Relaxed surfaces of YCuO2 (R-3m)

Miller indices refer to the conventional cell with roughly a = 3.5 Å, c = 17.0 Å. A slab's termination, or an adsorbate's site, needn't be the most stable one. Unless it was free, the lattice is the bulk crystal's, which may come from another functional.

A (01-12) slab (3 Cu, 6 O and 3 Y atoms), relaxed in r2SCAN:
12
Lattice="3.5327 0 0 0 6.0226 0 0 0 22.2822" pbc="T T F"
O 0 0.263 7.79
Cu 0 1.964 8.374
Y 1.766 5.146 8.354
O 0 3.706 8.862
O 1.766 5.258 10.545
Cu 1.766 0.939 11.141
Y 0 3.95 11.141
O 1.766 2.642 11.737
O 0 4.195 13.42
Y 1.766 2.755 13.928
Cu 0 5.936 13.908
O 0 1.615 14.492

A (01-12) slab with H added as an adsorbate (6 Cu, 1 H, 12 O and 6 Y atoms, net moment 1 μB), relaxed in r2SCAN with the first 14 atoms held:
25
Lattice="3.5327 6.0226 0 -3.5327 6.0226 0 0 0 22.2822" pbc="T T F"
O 0 0.263 6.54
O 0 6.286 6.54
Cu 0 1.964 7.124
Y -1.766 5.146 7.104
Y 1.766 5.146 7.104
Cu 0 7.987 7.124
O 0 3.706 7.612
O 0 9.729 7.612
O -1.766 5.258 9.295
O 1.766 5.258 9.295
Y 0 3.95 9.891
Cu -1.766 6.962 9.891
Cu 1.766 6.962 9.891
Y 0 9.973 9.891
O -1.767 8.686 10.445
O 1.766 8.659 10.51
H -1.77 6.294 11.969
O 0.033 4.208 12.17
O -0.036 10.231 12.169
Cu -3.336 5.992 12.589
Cu -0.203 5.993 12.588
Y -1.767 8.704 12.646
Y 1.766 8.831 12.708
O -0.045 1.643 13.304
O 0.043 7.666 13.305

A (01-12) slab with H added as an adsorbate (6 Cu, 1 H, 12 O and 6 Y atoms, net moment 1 μB), relaxed in r2SCAN with the first 14 atoms held:
25
Lattice="3.5327 6.0226 0 -3.5327 6.0226 0 0 0 22.2822" pbc="T T F"
O 0 0.263 6.54
O 0 6.286 6.54
Cu 0 1.964 7.124
Y -1.766 5.146 7.104
Y 1.766 5.146 7.104
Cu 0 7.987 7.124
O 0 3.706 7.612
O 0 9.729 7.612
O -1.766 5.258 9.295
O 1.766 5.258 9.295
Y 0 3.95 9.891
Cu -1.766 6.962 9.891
Cu 1.766 6.962 9.891
Y 0 9.973 9.891
O -1.766 8.662 10.525
O 1.766 8.658 10.481
O -0.053 4.233 12.132
O 0.054 10.256 12.132
Y 1.767 8.806 12.673
Y -1.766 8.898 12.735
Cu 0.319 5.91 12.855
Cu 3.216 5.91 12.853
O 0.022 1.654 13.238
O -0.022 7.678 13.238
H 1.766 5.456 13.575

A (01-12) slab with H added as an adsorbate (6 Cu, 1 H, 12 O and 6 Y atoms, net moment 1 μB), relaxed in r2SCAN with the first 14 atoms held:
25
Lattice="3.5327 6.0226 0 -3.5327 6.0226 0 0 0 22.2822" pbc="T T F"
O 0 0.263 6.54
O 0 6.286 6.54
Cu 0 1.964 7.124
Y -1.766 5.146 7.104
Y 1.766 5.146 7.104
Cu 0 7.987 7.124
O 0 3.706 7.612
O 0 9.729 7.612
O -1.766 5.258 9.295
O 1.766 5.258 9.295
Y 0 3.95 9.891
Cu -1.766 6.962 9.891
Cu 1.766 6.962 9.891
Y 0 9.973 9.891
O -1.784 8.696 10.451
O 1.766 8.655 10.532
Cu -0.829 5.902 12.108
O -0.019 10.215 12.127
O 0.01 4.197 12.209
Cu -3.338 5.953 12.624
Y -1.792 8.766 12.679
Y 1.802 8.893 12.727
O -0.048 1.619 13.266
O 0.016 8.276 14.026
H 0.012 7.499 14.59

A (01-12) slab with H added as an adsorbate (6 Cu, 1 H, 12 O and 6 Y atoms, net moment 1 μB), relaxed in r2SCAN with the first 14 atoms held:
25
Lattice="3.5327 6.0226 0 -3.5327 6.0226 0 0 0 22.2822" pbc="T T F"
O 0 0.263 6.54
O 0 6.286 6.54
Cu 0 1.964 7.124
Y -1.766 5.146 7.104
Y 1.766 5.146 7.104
Cu 0 7.987 7.124
O 0 3.706 7.612
O 0 9.729 7.612
O -1.766 5.258 9.295
O 1.766 5.258 9.295
Y 0 3.95 9.891
Cu -1.766 6.962 9.891
Cu 1.766 6.962 9.891
Y 0 9.973 9.891
O -1.829 8.69 10.498
O 1.828 8.69 10.497
Cu -0.004 6.501 11.587
O 0.001 10.047 12.205
O 0.004 4.078 12.594
Cu 0 11.794 12.63
Y -1.732 8.588 12.706
Y 1.733 8.581 12.705
H 0 4.969 12.979
O 0.002 1.446 13.183
O -0.001 7.411 13.262

A (01-12) slab (6 Cu, 12 O and 6 Y atoms), relaxed in r2SCAN with the first 14 atoms held:
24
Lattice="3.5327 6.0226 0 -3.5327 6.0226 0 0 0 22.2822" pbc="T T F"
O 0 0.263 6.54
O 0 6.286 6.54
Cu 0 1.964 7.124
Y -1.766 5.146 7.104
Y 1.766 5.146 7.104
Cu 0 7.987 7.124
O 0 3.706 7.612
O 0 9.729 7.612
O -1.766 5.258 9.295
O 1.766 5.258 9.295
Y 0 3.95 9.891
Cu -1.766 6.962 9.891
Cu 1.766 6.962 9.891
Y 0 9.973 9.891
O -1.766 8.665 10.487
O 1.766 8.665 10.489
O 0.001 4.197 12.169
O -0.001 10.219 12.169
Cu 0.002 5.939 12.657
Y -1.766 8.776 12.678
Y 1.766 8.78 12.679
Cu -0.002 11.961 12.658
O -0.002 1.617 13.243
O 0.002 7.639 13.242

A (01-12) slab (6 Cu, 12 O and 6 Y atoms), relaxed in HSE06+D4 with the first 14 atoms held:
24
Lattice="3.5327 6.0226 0 -3.5327 6.0226 0 0 0 22.2822" pbc="T T F"
O 0 0.263 6.54
O 0 6.286 6.54
Cu 0 1.964 7.124
Y -1.766 5.146 7.104
Y 1.766 5.146 7.104
Cu 0 7.987 7.124
O 0 3.706 7.612
O 0 9.729 7.612
O -1.766 5.258 9.295
O 1.766 5.258 9.295
Y 0 3.95 9.891
Cu -1.766 6.962 9.891
Cu 1.766 6.962 9.891
Y 0 9.973 9.891
O -1.766 8.674 10.473
O 1.766 8.674 10.473
O 0 4.204 12.147
O 0 10.227 12.147
Y -1.766 8.795 12.65
Y 1.766 8.795 12.65
Cu 0 5.946 12.651
Cu 0 11.969 12.651
O 0 1.642 13.2
O 0 7.664 13.2

A (01-12) slab with H added as an adsorbate (6 Cu, 1 H, 12 O and 6 Y atoms, net moment 1 μB), relaxed in HSE06+D4 with the first 14 atoms held:
25
Lattice="3.5327 6.0226 0 -3.5327 6.0226 0 0 0 22.2822" pbc="T T F"
O 0 0.263 6.54
O 0 6.286 6.54
Cu 0 1.964 7.124
Y -1.766 5.146 7.104
Y 1.766 5.146 7.104
Cu 0 7.987 7.124
O 0 3.706 7.612
O 0 9.729 7.612
O -1.766 5.258 9.295
O 1.766 5.258 9.295
Y 0 3.95 9.891
Cu -1.766 6.962 9.891
Cu 1.766 6.962 9.891
Y 0 9.973 9.891
O -1.766 8.675 10.507
O 1.766 8.667 10.469
O -0.051 4.244 12.111
O 0.051 10.266 12.112
Y 1.766 8.827 12.646
Y -1.766 8.905 12.697
Cu 0.272 5.93 12.823
Cu 3.262 5.93 12.822
O 0.02 1.687 13.198
O -0.02 7.709 13.197
H 1.766 5.51 13.523
